Relaxed surfaces of Al2MnB (Pmmm)

Miller indices refer to the conventional cell with roughly a = 2.8 Å, b = 2.9 Å, c = 23.3 Å. A slab's termination, or an adsorbate's site, needn't be the most stable one. Unless it was free, the lattice is the bulk crystal's, which may come from another functional.

A (001) slab with H added as an adsorbate (48 Al, 24 B, 1 H and 24 Mn atoms), relaxed in r2SCAN with the first 48 atoms held:
97
Lattice="2.9134 5.7096 0 -5.8267 5.7096 0 0 0 35.4445" pbc="T T F"
Al -1.457 2.855 5.886
Al 1.457 2.855 5.886
Al -4.37 5.71 5.886
Al -1.457 5.71 5.886
Al 1.457 5.71 5.886
Al -1.457 8.564 5.886
Al 0 1.427 7.877
Al -2.913 4.282 7.877
Al 0 4.282 7.877
Al -2.913 7.137 7.877
Al 0 7.137 7.877
Al -2.913 9.992 7.877
Al -1.457 2.855 9.859
Al 1.457 2.855 9.859
Al -4.37 5.71 9.859
Al -1.457 5.71 9.859
Al 1.457 5.71 9.859
Al -1.457 8.564 9.859
Mn 0 1.427 11.502
Mn -2.913 4.282 11.502
Mn 0 4.282 11.502
Mn -2.913 7.137 11.502
Mn 0 7.137 11.502
Mn -2.913 9.992 11.502
B -1.457 2.855 12.22
B 1.457 2.855 12.22
B -4.37 5.71 12.22
B -1.457 5.71 12.22
B 1.457 5.71 12.22
B -1.457 8.564 12.22
B 0 0 13.166
B -2.913 2.855 13.166
B 0 2.855 13.166
B -2.913 5.71 13.166
B 0 5.71 13.166
B -2.913 8.564 13.166
Mn -1.457 1.427 13.866
Mn -4.37 4.282 13.866
Mn -1.457 4.282 13.866
Mn 1.457 4.282 13.866
Mn -4.37 7.137 13.866
Mn -1.457 7.137 13.866
Al 0 0 15.488
Al -2.913 2.855 15.488
Al 0 2.855 15.488
Al -2.913 5.71 15.488
Al 0 5.71 15.488
Al -2.913 8.564 15.488
Mn -1.457 1.427 17.111
Mn -4.37 4.282 17.113
Mn -1.458 4.283 17.11
Mn 1.456 4.283 17.111
Mn -4.37 7.136 17.11
Mn -1.457 7.137 17.113
B 0 2.855 17.801
B -2.914 5.71 17.808
B -0.001 5.711 17.807
B 2.914 5.708 17.807
B -2.913 8.565 17.807
B -0.001 8.563 17.807
B -1.455 2.853 18.754
B 1.455 2.856 18.753
B -4.37 5.708 18.76
B -1.457 5.711 18.76
B 1.456 5.71 18.758
B -1.457 8.564 18.762
Mn 0.003 1.427 19.462
Mn -2.908 4.281 19.468
Mn -0.003 4.282 19.462
Mn -2.919 7.138 19.468
Mn 0.002 7.137 19.471
Mn -2.916 9.992 19.471
Al -1.446 2.851 21.124
Al 1.446 2.859 21.124
Al -4.374 5.712 21.129
Al -1.453 5.707 21.129
Al 1.457 5.709 21.124
Al -1.457 8.565 21.122
Al 0 7.156 23.149
Al -2.912 9.972 23.15
Al -0.002 1.436 23.164
Al -2.915 4.277 23.158
Al 0.003 4.273 23.164
Al -2.912 7.143 23.158
Al -1.451 2.856 25.208
Al 1.453 2.853 25.209
Al -4.362 5.693 25.162
Al -1.464 5.726 25.162
Al 1.458 5.709 25.164
Al -1.456 8.564 25.177
Al 0.003 1.428 27.192
Al -2.932 4.285 27.174
Al -0.001 4.281 27.192
Al -2.893 7.133 27.174
Al -0.02 7.121 27.178
Al -2.892 10.006 27.178
H 0 2.855 28.266

A (001) slab with H added as an adsorbate (48 Al, 24 B, 1 H and 24 Mn atoms), relaxed in r2SCAN with the first 48 atoms held:
97
Lattice="2.9134 5.7096 0 -5.8267 5.7096 0 0 0 35.4445" pbc="T T F"
Al 0 1.427 5.808
Al -2.913 4.282 5.808
Al 0 4.282 5.808
Al -2.913 7.137 5.808
Al 0 7.137 5.808
Al -2.913 9.992 5.808
Al -1.457 2.855 7.818
Al 1.457 2.855 7.818
Al -4.37 5.71 7.818
Al -1.457 5.71 7.818
Al 1.457 5.71 7.818
Al -1.457 8.564 7.818
Al 0 1.427 9.84
Al -2.913 4.282 9.84
Al 0 4.282 9.84
Al -2.913 7.137 9.84
Al 0 7.137 9.84
Al -2.913 9.992 9.84
Al -1.457 2.855 11.828
Al 1.457 2.855 11.828
Al -4.37 5.71 11.828
Al -1.457 5.71 11.828
Al 1.457 5.71 11.828
Al -1.457 8.564 11.828
Mn 0 1.427 13.47
Mn -2.913 4.282 13.47
Mn 0 4.282 13.47
Mn -2.913 7.137 13.47
Mn 0 7.137 13.47
Mn -2.913 9.992 13.47
B -1.457 2.855 14.189
B 1.457 2.855 14.189
B -4.37 5.71 14.189
B -1.457 5.71 14.189
B 1.457 5.71 14.189
B -1.457 8.564 14.189
B 0 0 15.135
B -2.913 2.855 15.135
B 0 2.855 15.135
B -2.913 5.71 15.135
B 0 5.71 15.135
B -2.913 8.564 15.135
Mn -1.457 1.427 15.835
Mn -4.37 4.282 15.835
Mn -1.457 4.282 15.835
Mn 1.457 4.282 15.835
Mn -4.37 7.137 15.835
Mn -1.457 7.137 15.835
Al -0.001 0.001 17.456
Al -2.913 2.854 17.457
Al -0.001 2.854 17.456
Al -2.912 5.71 17.456
Al 0 5.71 17.457
Al -2.913 8.564 17.456
Mn -4.371 4.283 19.077
Mn -1.457 4.282 19.077
Mn 1.457 4.281 19.077
Mn -4.37 7.137 19.079
Mn -1.454 7.136 19.081
Mn 1.454 7.138 19.081
B -0.001 0.006 19.773
B -0.001 2.851 19.776
B -2.912 5.713 19.776
B -0.001 5.714 19.781
B -2.913 8.558 19.773
B 0.001 8.56 19.781
B -1.458 2.852 20.726
B -4.372 5.714 20.723
B -1.455 5.712 20.726
B 1.456 5.709 20.722
B -4.368 8.56 20.723
B -1.456 8.565 20.722
Mn -0.006 1.427 21.445
Mn -2.914 4.288 21.435
Mn 0.001 4.277 21.435
Mn -2.908 7.137 21.445
Mn -2.913 9.992 21.425
Mn 0 7.137 21.465
Al -1.46 2.865 23.092
Al 1.456 2.855 23.075
Al -4.37 5.709 23.075
Al -1.453 5.7 23.092
Al 1.454 5.686 23.074
Al -1.454 8.588 23.074
Al 0.003 1.436 25.052
Al -2.891 4.276 25.107
Al -0.023 4.289 25.107
Al -2.916 7.128 25.052
Al 0 7.137 25.056
Al -2.913 9.992 25.058
Al -4.4 5.712 27.041
Al -4.34 8.562 27.041
Al -1.457 2.867 27.1
Al -1.456 5.698 27.1
Al 1.485 5.759 27.057
Al -1.485 8.515 27.057
H -1.457 4.282 28.198

A (001) slab with H added as an adsorbate (48 Al, 24 B, 1 H and 24 Mn atoms, net moment 0.1 μB), relaxed in r2SCAN with the first 48 atoms held:
97
Lattice="2.9134 5.7096 0 -5.8267 5.7096 0 0 0 35.4445" pbc="T T F"
Al -1.457 2.855 5.886
Al 1.457 2.855 5.886
Al -4.37 5.71 5.886
Al -1.457 5.71 5.886
Al 1.457 5.71 5.886
Al -1.457 8.564 5.886
Al 0 1.427 7.877
Al -2.913 4.282 7.877
Al 0 4.282 7.877
Al -2.913 7.137 7.877
Al 0 7.137 7.877
Al -2.913 9.992 7.877
Al -1.457 2.855 9.859
Al 1.457 2.855 9.859
Al -4.37 5.71 9.859
Al -1.457 5.71 9.859
Al 1.457 5.71 9.859
Al -1.457 8.564 9.859
Mn 0 1.427 11.502
Mn -2.913 4.282 11.502
Mn 0 4.282 11.502
Mn -2.913 7.137 11.502
Mn 0 7.137 11.502
Mn -2.913 9.992 11.502
B -1.457 2.855 12.22
B 1.457 2.855 12.22
B -4.37 5.71 12.22
B -1.457 5.71 12.22
B 1.457 5.71 12.22
B -1.457 8.564 12.22
B 0 0 13.166
B -2.913 2.855 13.166
B 0 2.855 13.166
B -2.913 5.71 13.166
B 0 5.71 13.166
B -2.913 8.564 13.166
Mn -1.457 1.427 13.866
Mn -4.37 4.282 13.866
Mn -1.457 4.282 13.866
Mn 1.457 4.282 13.866
Mn -4.37 7.137 13.866
Mn -1.457 7.137 13.866
Al 0 0 15.488
Al -2.913 2.855 15.488
Al 0 2.855 15.488
Al -2.913 5.71 15.488
Al 0 5.71 15.488
Al -2.913 8.564 15.488
Mn -1.457 1.427 17.112
Mn -4.37 4.282 17.114
Mn -1.457 4.282 17.109
Mn 1.457 4.283 17.109
Mn -4.37 7.136 17.113
Mn -1.457 7.138 17.113
B 0.001 0.003 17.808
B 0 2.853 17.805
B -2.914 5.712 17.806
B 0 5.712 17.805
B -2.913 8.562 17.806
B -0.001 8.561 17.808
B -1.456 2.855 18.758
B 1.456 2.854 18.755
B -4.37 5.711 18.763
B -1.456 5.711 18.755
B 1.456 5.71 18.758
B -1.457 8.563 18.763
Mn -0.002 1.428 19.474
Mn -2.909 4.285 19.46
Mn 0 4.282 19.457
Mn -2.913 7.137 19.472
Mn 0.002 7.136 19.474
Mn -2.918 9.989 19.46
Al -1.451 2.869 21.125
Al 1.448 2.862 21.126
Al -4.371 5.701 21.122
Al -1.448 5.702 21.126
Al 1.451 5.695 21.125
Al -1.456 8.573 21.122
Al -0.003 1.425 23.141
Al -2.913 7.137 23.135
Al 0.003 7.139 23.141
Al -2.915 4.277 23.157
Al 0 4.282 23.181
Al -2.912 9.997 23.157
Al -4.37 5.713 25.135
Al -1.456 8.561 25.135
Al -1.451 2.858 25.193
Al -1.456 5.72 25.213
Al 1.451 5.706 25.193
Al -4.371 8.554 25.213
Al -2.985 4.313 27.142
Al -2.842 9.961 27.142
Al -0.016 1.313 27.156
Al 0 4.282 27.16
Al -2.913 7.137 27.189
Al 0.016 7.251 27.156
H 0 4.282 28.757

A (001) slab with N added as an adsorbate (48 Al, 24 B, 24 Mn and 1 N atoms, net moment 0.6 μB), relaxed in r2SCAN with the first 48 atoms held:
97
Lattice="2.9134 5.7096 0 -5.8267 5.7096 0 0 0 35.4445" pbc="T T F"
Al 0 1.427 5.808
Al -2.913 4.282 5.808
Al 0 4.282 5.808
Al -2.913 7.137 5.808
Al 0 7.137 5.808
Al -2.913 9.992 5.808
Al -1.457 2.855 7.818
Al 1.457 2.855 7.818
Al -4.37 5.71 7.818
Al -1.457 5.71 7.818
Al 1.457 5.71 7.818
Al -1.457 8.564 7.818
Al 0 1.427 9.84
Al -2.913 4.282 9.84
Al 0 4.282 9.84
Al -2.913 7.137 9.84
Al 0 7.137 9.84
Al -2.913 9.992 9.84
Al -1.457 2.855 11.828
Al 1.457 2.855 11.828
Al -4.37 5.71 11.828
Al -1.457 5.71 11.828
Al 1.457 5.71 11.828
Al -1.457 8.564 11.828
Mn 0 1.427 13.47
Mn -2.913 4.282 13.47
Mn 0 4.282 13.47
Mn -2.913 7.137 13.47
Mn 0 7.137 13.47
Mn -2.913 9.992 13.47
B -1.457 2.855 14.189
B 1.457 2.855 14.189
B -4.37 5.71 14.189
B -1.457 5.71 14.189
B 1.457 5.71 14.189
B -1.457 8.564 14.189
B 0 0 15.135
B -2.913 2.855 15.135
B 0 2.855 15.135
B -2.913 5.71 15.135
B 0 5.71 15.135
B -2.913 8.564 15.135
Mn -1.457 1.427 15.835
Mn -4.37 4.282 15.835
Mn -1.457 4.282 15.835
Mn 1.457 4.282 15.835
Mn -4.37 7.137 15.835
Mn -1.457 7.137 15.835
Al -0.002 2.854 17.456
Al -2.914 5.707 17.458
Al -0.002 5.71 17.458
Al -2.911 8.563 17.458
Al -0.002 8.563 17.46
Al -2.912 11.417 17.457
Mn -1.46 4.279 19.084
Mn 1.454 4.282 19.076
Mn -4.371 7.133 19.071
Mn -1.456 7.135 19.085
Mn 1.453 7.136 19.08
Mn -1.454 9.986 19.084
B -0.003 2.845 19.77
B -2.915 5.708 19.781
B -0.002 5.716 19.778
B -2.913 8.558 19.777
B -0.002 8.56 19.791
B -2.914 11.413 19.774
B 1.454 2.849 20.712
B -1.454 2.85 20.728
B -4.374 5.702 20.72
B -1.46 5.711 20.727
B 1.46 5.714 20.719
B -1.461 8.554 20.733
Mn 0.012 1.425 21.434
Mn 0.009 4.282 21.422
Mn -2.937 7.131 21.44
Mn -2.917 9.983 21.44
Mn -2.919 4.279 21.465
Mn 0.004 7.135 21.468
Al -1.412 2.851 23.058
Al -4.387 5.718 23.074
Al -1.467 5.729 23.056
Al 1.482 5.709 23.056
Al -1.503 8.536 23.079
Al -4.372 8.556 23.071
Al -2.932 4.283 24.928
Al 0.009 4.247 24.965
Al 0.072 7.106 24.978
Al -2.958 7.175 25.031
Al -2.966 10.038 24.991
Al -0.022 1.356 25.125
Al -1.576 5.7 26.872
Al -1.595 2.86 26.994
N -2.573 7.311 26.952
Al -1.402 8.813 27.072
Al -4.402 7.633 27.438
Al -2.773 11.093 27.502
Al 0.609 4.456 27.612

A (001) slab with N added as an adsorbate (48 Al, 24 B, 24 Mn and 1 N atoms, net moment 0.1 μB), relaxed in r2SCAN with the first 48 atoms held:
97
Lattice="2.9134 5.7096 0 -5.8267 5.7096 0 0 0 35.4445" pbc="T T F"
Al 0 1.427 5.808
Al -2.913 4.282 5.808
Al 0 4.282 5.808
Al -2.913 7.137 5.808
Al 0 7.137 5.808
Al -2.913 9.992 5.808
Al -1.457 2.855 7.818
Al 1.457 2.855 7.818
Al -4.37 5.71 7.818
Al -1.457 5.71 7.818
Al 1.457 5.71 7.818
Al -1.457 8.564 7.818
Al 0 1.427 9.84
Al -2.913 4.282 9.84
Al 0 4.282 9.84
Al -2.913 7.137 9.84
Al 0 7.137 9.84
Al -2.913 9.992 9.84
Al -1.457 2.855 11.828
Al 1.457 2.855 11.828
Al -4.37 5.71 11.828
Al -1.457 5.71 11.828
Al 1.457 5.71 11.828
Al -1.457 8.564 11.828
Mn 0 1.427 13.47
Mn -2.913 4.282 13.47
Mn 0 4.282 13.47
Mn -2.913 7.137 13.47
Mn 0 7.137 13.47
Mn -2.913 9.992 13.47
B -1.457 2.855 14.189
B 1.457 2.855 14.189
B -4.37 5.71 14.189
B -1.457 5.71 14.189
B 1.457 5.71 14.189
B -1.457 8.564 14.189
B 0 0 15.135
B -2.913 2.855 15.135
B 0 2.855 15.135
B -2.913 5.71 15.135
B 0 5.71 15.135
B -2.913 8.564 15.135
Mn -1.457 1.427 15.835
Mn -4.37 4.282 15.835
Mn -1.457 4.282 15.835
Mn 1.457 4.282 15.835
Mn -4.37 7.137 15.835
Mn -1.457 7.137 15.835
Al -2.912 2.855 17.457
Al -0.002 2.856 17.456
Al -2.91 5.709 17.456
Al -0.002 5.71 17.456
Al 2.912 5.71 17.454
Al -2.913 8.563 17.455
Mn -4.367 4.281 19.074
Mn -1.455 4.285 19.085
Mn 1.454 4.282 19.074
Mn -4.367 7.136 19.079
Mn -1.458 7.137 19.089
Mn 1.451 7.14 19.079
B -0.001 0.003 19.762
B -2.914 2.855 19.782
B -0.001 2.859 19.775
B -2.914 5.707 19.777
B 0 5.712 19.781
B -2.913 8.559 19.769
B -1.456 2.859 20.729
B 1.456 2.853 20.721
B -4.375 5.707 20.721
B -1.457 5.711 20.732
B 1.459 5.711 20.719
B -1.459 8.563 20.727
Mn -0.006 1.431 21.42
Mn -2.918 4.285 21.444
Mn -2.92 9.989 21.407
Mn 0.013 4.285 21.451
Mn -2.929 7.133 21.462
Mn 0.013 7.136 21.453
Al -1.45 2.834 23.088
Al 1.447 2.882 23.089
Al -4.457 5.682 23.084
Al -1.445 5.685 23.058
Al 1.491 5.704 23.111
Al -1.477 8.592 23.06
Al -2.959 7.114 24.857
Al -2.988 4.242 25.018
Al -0.048 4.261 25.032
Al -0.096 7.093 25.06
Al -0.063 1.482 25.179
Al -2.967 10.007 25.291
N -5.776 5.779 26.487
Al -1.625 5.457 27.072
Al -1.864 8.158 27.052
Al 1.229 5.834 27.209
Al -4.172 6.429 27.211
Al -2.092 2.786 27.275
Al 0.61 3.275 27.457

A (001) slab (48 Al, 24 B and 24 Mn atoms), relaxed in r2SCAN with the first 48 atoms held:
96
Lattice="2.9134 5.7096 0 -5.8267 5.7096 0 0 0 35.4445" pbc="T T F"
Al 0 1.427 5.808
Al -2.913 4.282 5.808
Al 0 4.282 5.808
Al -2.913 7.137 5.808
Al 0 7.137 5.808
Al -2.913 9.992 5.808
Al -1.457 2.855 7.818
Al 1.457 2.855 7.818
Al -4.37 5.71 7.818
Al -1.457 5.71 7.818
Al 1.457 5.71 7.818
Al -1.457 8.564 7.818
Al 0 1.427 9.84
Al -2.913 4.282 9.84
Al 0 4.282 9.84
Al -2.913 7.137 9.84
Al 0 7.137 9.84
Al -2.913 9.992 9.84
Al -1.457 2.855 11.828
Al 1.457 2.855 11.828
Al -4.37 5.71 11.828
Al -1.457 5.71 11.828
Al 1.457 5.71 11.828
Al -1.457 8.564 11.828
Mn 0 1.427 13.47
Mn -2.913 4.282 13.47
Mn 0 4.282 13.47
Mn -2.913 7.137 13.47
Mn 0 7.137 13.47
Mn -2.913 9.992 13.47
B -1.457 2.855 14.189
B 1.457 2.855 14.189
B -4.37 5.71 14.189
B -1.457 5.71 14.189
B 1.457 5.71 14.189
B -1.457 8.564 14.189
B 0 0 15.135
B -2.913 2.855 15.135
B 0 2.855 15.135
B -2.913 5.71 15.135
B 0 5.71 15.135
B -2.913 8.564 15.135
Mn -1.457 1.427 15.835
Mn -4.37 4.282 15.835
Mn -1.457 4.282 15.835
Mn 1.457 4.282 15.835
Mn -4.37 7.137 15.835
Mn -1.457 7.137 15.835
Al 0 -0.001 17.456
Al -2.913 2.855 17.456
Al 0 2.855 17.456
Al -2.914 5.709 17.456
Al 0 5.709 17.456
Al -2.913 8.565 17.456
Mn -1.457 1.427 19.079
Mn -4.37 4.282 19.08
Mn -1.457 4.282 19.08
Mn 1.457 4.282 19.08
Mn -4.37 7.137 19.079
Mn -1.457 7.137 19.079
B 0 0 19.777
B -2.913 2.854 19.777
B 0 2.854 19.777
B -2.913 5.709 19.777
B 0 5.709 19.777
B -2.913 8.564 19.777
B -1.457 2.854 20.724
B 1.457 2.854 20.724
B -4.37 5.709 20.724
B -1.457 5.709 20.724
B 1.457 5.709 20.724
B -1.457 8.563 20.724
Mn 0 1.427 21.441
Mn -2.914 4.281 21.441
Mn 0 4.282 21.442
Mn -2.914 7.136 21.441
Mn 0 7.136 21.441
Mn -2.913 9.991 21.442
Al -1.457 2.854 23.079
Al 1.457 2.853 23.08
Al -4.37 5.71 23.079
Al -1.457 5.71 23.079
Al 1.456 5.71 23.079
Al -1.457 8.564 23.079
Al -0.003 1.426 25.07
Al -2.917 4.281 25.068
Al -0.003 4.28 25.069
Al -2.916 7.135 25.069
Al -0.003 7.135 25.069
Al -2.916 9.99 25.07
Al -1.461 2.853 27.067
Al 1.454 2.852 27.069
Al -4.372 5.708 27.067
Al -1.46 5.708 27.066
Al 1.453 5.708 27.067
Al -1.46 8.562 27.066
